Relaxed surfaces of Be2PNi2 (I4mm)

Miller indices refer to the conventional cell with roughly a = 2.9 Å, c = 12.0 Å. A slab's termination, or an adsorbate's site, needn't be the most stable one. Unless it was free, the lattice is the bulk crystal's, which may come from another functional.

A (110) slab (12 Be, 12 Ni and 6 P atoms), relaxed in r2SCAN:
30
Lattice="4.0609 0 0 -2.0304 5.8466 0 0 0 24.1322" pbc="T T F"
P 0 2.369 6.791
Be 2.03 3.537 6.979
Be 2.03 5.823 7.08
Ni 2.03 1.25 7.173
Ni 0 4.599 7.16
Ni 0 1.299 8.967
Be 0 3.556 8.999
Ni 2.03 4.572 9.034
P 2.03 2.327 9.055
Be 0 5.771 9.072
P 0 2.346 10.983
Be 2.03 5.77 11.025
Ni 2.03 1.292 11.127
Be 2.03 3.593 11.057
Ni 0 4.585 11.051
Ni 0 1.292 13.005
P 2.03 2.346 13.15
Be 0 3.593 13.075
Ni 2.03 4.585 13.081
Be 0 5.77 13.107
P 0 2.327 15.077
Be 2.03 3.556 15.133
Ni 0 4.572 15.098
Be 2.03 5.771 15.06
Ni 2.03 1.299 15.165
Ni 0 1.25 16.959
Ni 2.03 4.599 16.972
Be 0 5.823 17.053
Be 0 3.537 17.153
P 2.03 2.369 17.341

A (001) slab (12 Be, 12 Ni and 6 P atoms), relaxed in r2SCAN with the first 16 atoms held:
30
Lattice="4.0609 0 0 0 4.0609 0 0 0 31.5198" pbc="T T F"
Ni 0 0 11.779
Ni 2.03 2.03 11.779
P 2.03 0 12.837
P 0 2.03 12.837
Be 0 0 14.09
Be 2.03 2.03 14.09
Ni 2.03 0 15.078
Ni 0 2.03 15.078
Be 0 0 16.266
Be 2.03 2.03 16.266
Ni 2.03 0 17.626
Ni 0 2.03 17.626
P 0 0 18.683
P 2.03 2.03 18.683
Be 2.03 0 19.937
Be 0 2.03 19.937
P 0 0 7.003
Be 2.03 0 7.992
Be 0 2.03 7.993
Ni 0 0 9.26
Ni 2.03 2.03 9.289
Be 2.03 0 10.372
Be 0 2.03 10.372
Ni 0 0 20.919
Ni 2.03 2.03 20.919
Be 0 2.03 22.11
Be 2.03 0 22.225
Ni 0 0 23.415
Ni 2.03 2.03 23.414
P 0 2.03 24.299

A (101) slab (24 Be, 24 Ni and 12 P atoms), relaxed in r2SCAN with the first 28 atoms held:
60
Lattice="5.743 0 0 -1.4357 6.0203 0 0 0 30.1352" pbc="T T F"
Be 1.436 2.462 11.472
Be 4.307 2.462 11.472
Be 1.436 4.575 11.991
Be 4.307 4.575 11.991
P 0 0.902 12.567
P 2.871 0.902 12.567
Ni 0 3.079 13.102
Ni 2.871 3.079 13.102
Ni 0 5.553 13.709
Ni 2.871 5.553 13.709
Be 1.436 1.777 14.261
Be 4.307 1.777 14.261
Be 1.436 3.89 14.779
Be 4.307 3.89 14.779
P 0 0.217 15.356
P 2.871 0.217 15.356
Ni 0 2.394 15.89
Ni 2.871 2.394 15.89
Ni 0 4.869 16.498
Ni 2.871 4.869 16.498
Be 1.436 1.092 17.049
Be 4.307 1.092 17.049
Be 1.436 3.205 17.568
Be 4.307 3.205 17.568
P 1.436 5.553 18.145
P 4.307 5.553 18.145
Ni 0 1.709 18.679
Ni 2.871 1.709 18.679
P 0 2.38 7.035
P 2.872 2.383 7.034
Ni 0.001 4.464 7.762
Ni 2.87 4.467 7.765
Ni 1.434 0.936 8.153
Ni 4.309 0.936 8.153
Be 1.436 3.157 8.658
Be 4.307 3.157 8.658
Be 1.434 5.265 9.286
Be 4.31 5.265 9.283
P 0 1.592 9.753
P 2.871 1.589 9.753
Ni -0.001 3.75 10.36
Ni 2.872 3.751 10.358
Ni 1.433 0.222 10.915
Ni 4.31 0.222 10.913
Ni 0.012 4.192 19.137
Ni 2.859 4.193 19.131
Be 1.294 0.353 19.933
Be 4.436 0.35 19.891
Be 1.46 2.688 20.201
Be 4.27 2.687 20.17
P 1.449 5.053 20.936
Ni 2.91 1.191 21.309
Ni -0.044 1.427 21.266
Ni 2.941 3.703 21.684
Ni -0.089 3.788 21.686
Be -0.336 5.926 22.243
Be 3.196 5.875 22.224
Be 1.452 2.344 22.415
Be 4.304 2.345 22.629
P 4.296 4.425 23.367
